Relaxed point defects in Hf2In2Rh3 (Pn-3m)

Each is one defect in a periodic cell, named by the atoms that it adds and removes. Nearby atoms may have rearranged, and its site needn't be the most stable one. Unless it was free, the lattice is the bulk crystal's, which may come from another functional.

One Hf vacancy (Hf15In16Rh24), relaxed in r2SCAN:
55
Lattice="6.3851 -6.3851 -6.3851 6.3851 6.3851 -6.3851 6.3851 6.3851 6.3851" pbc="T T T"
Hf 9.586 0 -9.586
Rh 7.973 -1.601 -7.964
Rh 11.191 1.588 -7.986
In 6.408 -3.309 -6.362
Hf 6.385 0 -6.385
In 9.578 0.003 -6.388
Hf 9.569 3.201 -6.385
In 12.767 3.193 -6.382
Rh 4.806 -1.601 -4.797
Rh 7.964 -1.612 -4.806
Rh 11.182 1.579 -4.784
Rh 8.015 4.718 -4.755
Rh 11.169 4.806 -4.797
Rh 14.371 4.797 -4.806
Rh 4.755 4.755 -4.718
In 6.408 6.408 -3.309
In 3.193 -3.193 -3.193
Hf 6.38 -3.176 -3.176
Hf 3.184 0 -3.184
In 6.382 0.003 -3.193
Hf 9.561 0.005 -3.209
In 3.193 3.193 -3.193
Hf 6.385 3.201 -3.201
In 9.578 3.193 -3.193
Hf 12.77 3.184 -3.184
Hf 9.594 6.38 -3.176
In 12.773 6.382 -3.193
Rh 1.668 -1.63 -1.63
Rh 7.997 -1.579 -1.579
Rh 4.784 1.588 -1.579
Rh 7.986 1.579 -1.588
Rh 11.14 1.668 -1.63
Rh 7.973 4.806 -1.601
Rh 7.964 7.964 -1.612
Rh 11.192 7.997 -1.579
Rh 14.349 7.986 -1.588
In 3.076 0.023 0.023
Hf 6.385 0 0
In 9.694 -0.023 -0.023
Hf 3.209 3.209 -0.005
In 6.388 3.193 -0.003
Hf 9.586 3.184 0
Hf 6.385 6.385 0
In 9.578 6.382 0.003
Hf 9.561 9.561 0.005
In 12.747 9.694 -0.023
Rh 4.773 1.579 1.579
Rh 11.103 1.63 1.63
Rh 4.806 4.806 1.612
Rh 7.964 4.797 1.601
Rh 11.182 7.986 1.579
In 3.193 3.193 3.193
Hf 6.39 3.176 3.176
In 6.362 6.362 3.309
Rh 8.015 8.015 4.718
